Relaxed structures from a DFT study of interstitial Fe at the 90° Shockley partial in Si (Fd-3m)

They can include metastable forms and reference structures, such as a clean host or a free molecule. Learned potentials proposed many of the starting structures, and made any amorphous part.

The defect in the dipole's cell (FeSi576, net moment 2 μB), relaxed in r2SCAN:
577
Lattice="18.8602 -18.9094 0.0129 21.0645 18.9094 -0.0214 0 0 15.3992" pbc="T T T"
Si 19.64 -16.15 0.019
Si 21.828 -15.348 0.02
Si 15.072 -12.995 0.015
Si 21.738 -12.99 0.014
Si 17.293 -12.201 0.017
Si 23.923 -12.16 0.012
Si 10.549 -9.864 0.018
Si 17.263 -9.836 0.013
Si 23.9 -9.819 0.008
Si 19.488 -9.051 0.011
Si 19.52 -6.691 0.011
Si 8.259 -5.883 0.011
Si 15.071 -5.896 0.005
Si 21.748 -5.901 0.008
Si 28.339 -5.933 0.02
Si 28.392 -3.593 0.031
Si 15.168 -3.53 0.004
Si 21.853 -3.542 0.008
Si 3.679 -2.757 0.021
Si 17.442 -2.756 0.005
Si 24.088 -2.752 0.001
Si 17.739 -0.406 0.013
Si 1.081 0.397 0.031
Si 19.977 0.398 -0.005
Si 20.26 2.748 0.006
Si 34.014 2.71 0.015
Si 7.338 2.791 0.001
Si 13.744 2.895 0.016
Si 29.331 3.434 0.048
Si 22.51 3.544 0.006
Si 36.224 3.55 0.006
Si 15.953 3.605 0.007
Si 29.361 5.831 0.023
Si 16.016 5.94 0.009
Si 22.617 5.902 0.005
Si 31.609 6.644 0
Si 18.226 6.711 0.003
Si 24.862 6.678 0.008
Si 24.893 9.045 0.004
Si 11.632 9.058 -0.01
Si 18.248 9.058 0.005
Si 13.847 9.787 0.029
Si 20.456 9.848 -0.001
Si 27.128 9.829 0.015
Si 13.838 12.103 0.046
Si 20.421 12.204 -0.004
Si 27.103 12.204 0.002
Si 16.032 12.929 -0.011
Si 22.63 12.994 -0.004
Si 22.535 15.353 -0.007
Si 18.135 16.144 -0.009
Fe 32.667 -4.47 0.088
Si 30.598 -2.84 0.149
Si 3.347 -0.398 0.081
Si 7.629 0.428 0.072
Si 13.349 0.613 0.263
Si 31.137 -0.609 0.673
Si 11.135 0.617 1.254
Si 33.337 -0.61 1.66
Si 11.72 -3.424 1.806
Si 10.578 2.868 1.76
Si 16.323 -16.145 1.943
Si 18.524 -15.344 1.945
Si 18.423 -12.988 1.939
Si 25.025 -12.957 1.923
Si 13.897 -12.255 1.939
Si 20.63 -12.197 1.937
Si 13.893 -9.862 1.931
Si 20.599 -9.841 1.933
Si 27.189 -9.815 1.907
Si 16.133 -9.062 1.94
Si 29.406 -9.087 1.927
Si 9.431 -9.041 1.944
Si 22.807 -9.041 1.934
Si 29.408 -6.766 1.924
Si 16.167 -6.686 1.941
Si 22.836 -6.691 1.932
Si 9.435 -6.636 1.931
Si 18.415 -5.907 1.937
Si 25.052 -5.908 1.925
Si 11.687 -5.823 1.869
Si 25.143 -3.556 1.926
Si 4.833 -3.534 1.95
Si 18.519 -3.543 1.94
Si 33.764 -2.891 1.93
Si 20.77 -2.751 1.93
Si 14.057 -2.701 1.908
Si 21.046 -0.4 1.913
Si 27.612 -0.427 1.885
Si 23.317 0.39 1.864
Si 37.709 0.404 1.918
Si 23.621 2.74 1.919
Si 4.075 2.762 1.934
Si 16.967 2.755 1.937
Si 32.731 3.387 1.932
Si 19.193 3.546 1.933
Si 25.914 3.491 1.917
Si 6.226 3.609 1.905
Si 12.712 3.73 1.921
Si 32.72 5.802 1.923
Si 19.297 5.901 1.929
Si 25.988 5.868 1.922
Si 12.735 6.037 1.931
Si 14.951 6.734 1.936
Si 21.522 6.697 1.929
Si 8.343 6.771 1.862
Si 28.267 9.03 1.939
Si 21.555 9.057 1.927
Si 17.156 9.848 1.932
Si 23.78 9.846 1.926
Si 17.115 12.189 1.932
Si 23.755 12.211 1.924
Si 19.308 12.984 1.923
Si 25.978 13.009 1.927
Si 19.214 15.334 1.924
Si 21.398 16.143 1.918
Si 21.081 18.502 1.928
Si 31.598 -5.995 2.016
Si 27.36 -2.784 1.953
Si 7.057 -2.706 1.957
Si 14.529 -0.372 2.009
Si 4.478 0.415 2.001
Si 16.747 0.401 1.961
Si 30.382 2.648 2.032
Si 28.25 6.63 1.962
Si 14.96 9.061 1.956
Si 31.57 -3.666 2.108
Si 6.791 -0.339 2.107
Si 29.808 0.342 2.329
Si 11.233 -0.341 3.462
Si 34.25 0.331 3.68
Si 9.468 3.685 3.695
Si 26.09 -9.068 3.838
Si 12.776 -9.031 3.847
Si 26.097 -6.74 3.848
Si 12.793 -6.631 3.825
Si 28.313 -6.039 3.849
Si 24.077 -2.759 3.847
Si 10.659 -2.648 3.754
Si 24.293 -0.404 3.824
Si 36.563 -0.419 3.785
Si 1.102 0.405 3.848
Si 26.511 0.37 3.776
Si 33.984 2.7 3.828
Si 13.685 2.783 3.827
Si 22.524 3.54 3.845
Si 36.208 3.53 3.837
Si 22.629 5.904 3.848
Si 9.45 6.01 3.764
Si 24.876 6.683 3.845
Si 24.91 9.06 3.846
Si 20.414 12.193 3.849
Si 27.146 12.253 3.847
Si 22.62 12.984 3.847
Si 22.52 15.341 3.843
Si 18.102 16.143 3.84
Si 19.647 -16.146 3.87
Si 21.832 -15.341 3.871
Si 15.064 -13.012 3.859
Si 21.734 -12.991 3.862
Si 17.288 -12.214 3.862
Si 23.926 -12.193 3.857
Si 10.547 -9.87 3.864
Si 17.263 -9.849 3.859
Si 23.891 -9.85 3.855
Si 19.488 -9.061 3.858
Si 19.522 -6.7 3.857
Si 15.054 -5.87 3.864
Si 21.746 -5.905 3.855
Si 8.322 -5.803 3.865
Si 28.329 -3.732 3.86
Si 34.812 -3.62 3.883
Si 15.128 -3.492 3.87
Si 21.85 -3.55 3.851
Si 8.31 -3.388 3.855
Si 3.655 -2.766 3.865
Si 17.421 -2.743 3.866
Si 3.334 -0.405 3.871
Si 17.723 -0.393 3.921
Si 13.43 0.425 3.901
Si 19.995 0.396 3.872
Si 20.272 2.748 3.854
Si 26.985 2.698 3.877
Si 7.295 2.894 3.857
Si 15.902 3.552 3.858
Si 29.356 5.822 3.917
Si 15.994 5.903 3.861
Si 31.608 6.635 3.856
Si 18.209 6.686 3.853
Si 11.643 6.776 3.851
Si 18.239 9.036 3.852
Si 11.639 9.096 3.857
Si 13.855 9.825 3.877
Si 20.446 9.837 3.853
Si 27.15 9.86 3.856
Si 13.847 12.149 3.901
Si 16.025 12.953 3.866
Si 30.455 -2.856 4.037
Si 29.323 3.423 3.981
Si 7.703 0.604 4.123
Si 29.9 -0.606 4.54
Si 9.907 0.608 5.124
Si 27.688 -0.611 5.527
Si 10.445 2.853 5.627
Si 11.71 -3.434 5.739
Si 33.412 -0.433 5.717
Si 37.694 0.394 5.706
Si 8.357 6.75 5.714
Si 21.101 18.509 5.744
Si 16.298 -16.156 5.787
Si 18.506 -15.357 5.793
Si 18.413 -12.998 5.79
Si 25.023 -12.943 5.796
Si 13.94 -12.207 5.784
Si 20.622 -12.208 5.789
Si 20.587 -9.852 5.786
Si 13.915 -9.831 5.771
Si 27.195 -9.827 5.759
Si 22.795 -9.059 5.779
Si 29.4 -9.063 5.793
Si 9.429 -9.047 5.79
Si 16.151 -9.048 5.782
Si 16.181 -6.681 5.778
Si 22.818 -6.713 5.781
Si 29.4 -6.741 5.798
Si 9.434 -6.646 5.786
Si 31.605 -6.001 5.837
Si 18.426 -5.905 5.781
Si 25.029 -5.943 5.774
Si 11.681 -5.831 5.763
Si 4.818 -3.551 5.781
Si 25.089 -3.607 5.777
Si 18.532 -3.547 5.779
Si 27.299 -2.895 5.767
Si 20.782 -2.751 5.778
Si 33.705 -2.795 5.785
Si 7.027 -2.708 5.771
Si 14.018 -2.695 5.818
Si 21.064 -0.402 5.79
Si 4.317 0.408 5.823
Si 16.589 0.406 5.845
Si 23.302 0.403 5.772
Si 16.955 2.748 5.785
Si 4.079 2.773 5.783
Si 23.6 2.753 5.781
Si 19.19 3.538 5.777
Si 25.874 3.527 5.781
Si 32.859 3.507 5.787
Si 6.235 3.631 5.8
Si 12.658 3.585 5.754
Si 12.703 5.93 5.761
Si 19.296 5.896 5.777
Si 25.972 5.893 5.78
Si 32.784 5.88 5.776
Si 14.915 6.697 5.783
Si 21.524 6.687 5.774
Si 28.228 6.665 5.811
Si 14.936 9.038 5.797
Si 21.556 9.048 5.774
Si 28.258 9.05 5.788
Si 17.145 9.815 5.777
Si 23.781 9.834 5.773
Si 17.124 12.156 5.775
Si 23.751 12.199 5.769
Si 19.307 12.987 5.772
Si 25.972 12.994 5.771
Si 19.214 15.344 5.766
Si 21.402 16.146 5.767
Si 31.58 -3.678 5.897
Si 6.526 -0.373 5.883
Si 14.266 -0.334 5.947
Si 30.635 2.681 5.891
Si 31.23 0.374 6.182
Si 9.813 -0.372 7.309
Si 26.771 0.333 7.541
Si 10.408 -2.68 7.596
Si 24.45 -0.41 7.641
Si 34.515 0.37 7.605
Si 9.464 3.677 7.587
Si 9.442 6 7.641
Si 19.639 -16.15 7.719
Si 21.828 -15.347 7.719
Si 15.071 -12.997 7.715
Si 21.738 -12.99 7.713
Si 17.293 -12.202 7.717
Si 23.923 -12.16 7.712
Si 10.549 -9.865 7.717
Si 17.262 -9.837 7.713
Si 23.899 -9.819 7.708
Si 12.785 -9.052 7.698
Si 19.488 -9.052 7.711
Si 26.107 -9.037 7.684
Si 12.814 -6.667 7.675
Si 19.52 -6.691 7.711
Si 26.129 -6.697 7.699
Si 8.26 -5.883 7.71
Si 15.07 -5.896 7.705
Si 21.748 -5.902 7.707
Si 28.342 -5.931 7.72
Si 28.384 -3.586 7.729
Si 34.808 -3.635 7.685
Si 8.185 -3.509 7.699
Si 15.168 -3.53 7.704
Si 21.852 -3.542 7.708
Si 3.679 -2.757 7.72
Si 17.442 -2.757 7.704
Si 24.086 -2.752 7.699
Si 17.739 -0.407 7.713
Si 36.724 -0.412 7.664
Si 1.08 0.397 7.731
Si 19.977 0.397 7.695
Si 20.26 2.747 7.706
Si 27.023 2.694 7.668
Si 34.015 2.705 7.715
Si 7.339 2.792 7.701
Si 13.744 2.895 7.715
Si 29.332 3.433 7.747
Si 22.51 3.543 7.706
Si 36.224 3.548 7.706
Si 15.953 3.605 7.706
Si 29.361 5.83 7.722
Si 16.016 5.941 7.707
Si 22.618 5.902 7.704
Si 31.609 6.643 7.7
Si 11.646 6.741 7.681
Si 18.227 6.709 7.702
Si 24.862 6.678 7.707
Si 24.893 9.045 7.704
Si 11.644 9.063 7.689
Si 18.249 9.055 7.704
Si 13.85 9.825 7.723
Si 20.456 9.848 7.698
Si 27.128 9.829 7.715
Si 20.424 12.204 7.696
Si 27.103 12.205 7.701
Si 16.021 12.94 7.688
Si 22.632 12.995 7.695
Si 22.535 15.354 7.693
Si 18.103 16.133 7.69
Si 3.346 -0.398 7.781
Si 7.629 0.429 7.771
Si 13.827 12.158 7.753
Si 30.597 -2.852 7.854
Si 13.349 0.613 7.962
Si 31.135 -0.61 8.366
Si 11.135 0.617 8.954
Si 33.339 -0.608 9.366
Si 11.72 -3.424 9.505
Si 10.578 2.868 9.459
Si 16.323 -16.147 9.643
Si 18.523 -15.345 9.645
Si 18.423 -12.988 9.639
Si 25.024 -12.958 9.622
Si 13.897 -12.255 9.639
Si 20.63 -12.197 9.637
Si 13.893 -9.862 9.63
Si 20.598 -9.841 9.633
Si 27.187 -9.819 9.606
Si 16.133 -9.062 9.639
Si 29.405 -9.095 9.624
Si 9.431 -9.041 9.643
Si 22.806 -9.041 9.634
Si 29.402 -6.775 9.631
Si 16.167 -6.686 9.641
Si 22.836 -6.691 9.631
Si 9.435 -6.636 9.63
Si 18.414 -5.907 9.637
Si 25.052 -5.909 9.625
Si 11.687 -5.823 9.569
Si 25.138 -3.557 9.626
Si 4.834 -3.534 9.648
Si 18.518 -3.544 9.64
Si 33.749 -2.898 9.629
Si 20.77 -2.752 9.63
Si 14.057 -2.701 9.608
Si 21.045 -0.4 9.613
Si 27.61 -0.427 9.585
Si 23.316 0.39 9.564
Si 37.706 0.401 9.617
Si 23.62 2.739 9.619
Si 4.075 2.761 9.634
Si 16.967 2.756 9.636
Si 32.732 3.384 9.633
Si 19.193 3.546 9.633
Si 25.914 3.491 9.616
Si 6.226 3.609 9.605
Si 12.712 3.731 9.621
Si 32.721 5.8 9.622
Si 19.298 5.9 9.629
Si 25.988 5.868 9.622
Si 12.735 6.038 9.63
Si 14.95 6.738 9.633
Si 21.522 6.697 9.628
Si 8.342 6.768 9.561
Si 28.267 9.03 9.638
Si 14.955 9.065 9.643
Si 21.556 9.056 9.626
Si 17.154 9.845 9.628
Si 23.781 9.846 9.626
Si 17.122 12.188 9.623
Si 23.756 12.211 9.623
Si 19.312 12.988 9.621
Si 25.98 13.009 9.626
Si 19.209 15.338 9.616
Si 21.394 16.143 9.616
Si 21.079 18.502 9.627
Si 31.596 -6.014 9.718
Si 27.354 -2.784 9.653
Si 7.057 -2.705 9.656
Si 14.529 -0.372 9.709
Si 4.478 0.414 9.701
Si 16.747 0.401 9.66
Si 30.383 2.648 9.732
Si 28.25 6.631 9.66
Si 31.577 -3.691 9.781
Si 6.792 -0.339 9.807
Si 29.806 0.342 10.025
Si 11.233 -0.341 11.162
Si 34.245 0.328 11.388
Si 9.468 3.684 11.394
Si 26.089 -9.068 11.538
Si 12.776 -9.031 11.547
Si 26.096 -6.741 11.549
Si 12.792 -6.631 11.525
Si 24.076 -2.759 11.548
Si 10.659 -2.648 11.454
Si 24.293 -0.404 11.524
Si 36.561 -0.42 11.487
Si 1.102 0.405 11.546
Si 26.51 0.37 11.477
Si 33.983 2.698 11.532
Si 13.685 2.783 11.527
Si 22.523 3.54 11.545
Si 36.207 3.53 11.537
Si 22.629 5.904 11.547
Si 9.45 6.009 11.463
Si 24.876 6.684 11.544
Si 18.238 9.038 11.55
Si 24.91 9.06 11.546
Si 20.415 12.193 11.547
Si 27.146 12.253 11.547
Si 22.621 12.985 11.546
Si 22.52 15.341 11.539
Si 18.101 16.143 11.538
Si 19.647 -16.146 11.569
Si 21.832 -15.342 11.57
Si 15.063 -13.013 11.559
Si 21.734 -12.991 11.562
Si 17.287 -12.215 11.562
Si 23.926 -12.193 11.557
Si 10.547 -9.87 11.563
Si 23.89 -9.85 11.555
Si 17.262 -9.849 11.559
Si 19.488 -9.061 11.558
Si 19.521 -6.701 11.556
Si 28.312 -6.04 11.555
Si 15.054 -5.87 11.564
Si 21.746 -5.905 11.555
Si 8.322 -5.803 11.564
Si 28.32 -3.733 11.561
Si 34.81 -3.62 11.581
Si 15.128 -3.492 11.569
Si 21.849 -3.55 11.552
Si 8.31 -3.388 11.554
Si 3.656 -2.766 11.564
Si 17.421 -2.743 11.566
Si 3.334 -0.406 11.57
Si 17.723 -0.393 11.621
Si 13.43 0.426 11.6
Si 19.995 0.396 11.572
Si 20.272 2.748 11.555
Si 26.984 2.699 11.577
Si 7.294 2.894 11.556
Si 15.902 3.553 11.556
Si 29.355 5.823 11.616
Si 15.994 5.905 11.557
Si 31.607 6.634 11.555
Si 18.209 6.688 11.552
Si 11.642 6.775 11.551
Si 11.639 9.095 11.557
Si 13.857 9.818 11.573
Si 20.446 9.837 11.551
Si 27.15 9.86 11.555
Si 13.851 12.14 11.604
Si 16.025 12.953 11.554
Si 30.448 -2.856 11.698
Si 29.321 3.424 11.679
Si 7.703 0.603 11.823
Si 29.903 -0.61 12.237
Si 9.906 0.608 12.823
Si 27.689 -0.614 13.224
Si 10.445 2.852 13.327
Si 11.71 -3.434 13.439
Si 33.403 -0.434 13.427
Si 37.696 0.395 13.403
Si 8.357 6.75 13.413
Si 21.102 18.51 13.443
Si 16.298 -16.155 13.487
Si 18.507 -15.357 13.493
Si 18.413 -12.998 13.49
Si 25.023 -12.943 13.495
Si 13.94 -12.207 13.484
Si 20.622 -12.208 13.488
Si 20.588 -9.852 13.486
Si 13.915 -9.831 13.471
Si 27.196 -9.826 13.458
Si 22.796 -9.059 13.479
Si 29.4 -9.059 13.491
Si 9.429 -9.047 13.49
Si 16.15 -9.048 13.481
Si 16.181 -6.681 13.478
Si 22.817 -6.713 13.481
Si 29.404 -6.736 13.505
Si 9.434 -6.646 13.486
Si 31.612 -6.008 13.532
Si 18.426 -5.905 13.48
Si 25.028 -5.943 13.473
Si 11.681 -5.831 13.463
Si 4.818 -3.551 13.48
Si 25.09 -3.608 13.478
Si 18.532 -3.547 13.479
Si 27.3 -2.897 13.473
Si 20.782 -2.751 13.478
Si 33.708 -2.79 13.483
Si 7.027 -2.709 13.471
Si 14.018 -2.695 13.518
Si 21.064 -0.401 13.49
Si 4.317 0.408 13.522
Si 16.589 0.407 13.545
Si 23.303 0.403 13.472
Si 16.955 2.749 13.484
Si 4.079 2.773 13.483
Si 23.6 2.753 13.48
Si 19.189 3.539 13.476
Si 25.873 3.528 13.481
Si 32.855 3.508 13.487
Si 6.235 3.631 13.5
Si 12.658 3.584 13.453
Si 12.703 5.929 13.46
Si 19.295 5.898 13.476
Si 25.972 5.894 13.48
Si 32.783 5.881 13.475
Si 14.916 6.693 13.483
Si 21.523 6.688 13.473
Si 28.228 6.665 13.51
Si 14.941 9.033 13.491
Si 21.555 9.048 13.473
Si 28.258 9.05 13.488
Si 17.147 9.819 13.475
Si 23.781 9.834 13.472
Si 17.119 12.161 13.465
Si 23.75 12.199 13.468
Si 19.305 12.984 13.469
Si 25.971 12.993 13.471
Si 19.22 15.341 13.458
Si 21.406 16.147 13.465
Si 31.559 -3.665 13.555
Si 6.526 -0.374 13.583
Si 14.266 -0.334 13.646
Si 30.63 2.682 13.589
Si 31.222 0.375 13.887
Si 9.813 -0.373 15.009
Si 26.775 0.333 15.24
Si 10.408 -2.681 15.296
Si 24.452 -0.41 15.34
Si 34.513 0.374 15.305
Si 9.463 3.675 15.287
Si 9.439 5.997 15.34
Si 12.785 -9.052 15.398
Si 26.107 -9.037 15.384
Si 12.815 -6.667 15.375
Si 26.127 -6.698 15.398
Si 34.855 -3.624 15.377
Si 8.185 -3.51 15.398
Si 36.724 -0.404 15.364
Si 27.024 2.694 15.367
Si 11.644 6.736 15.382
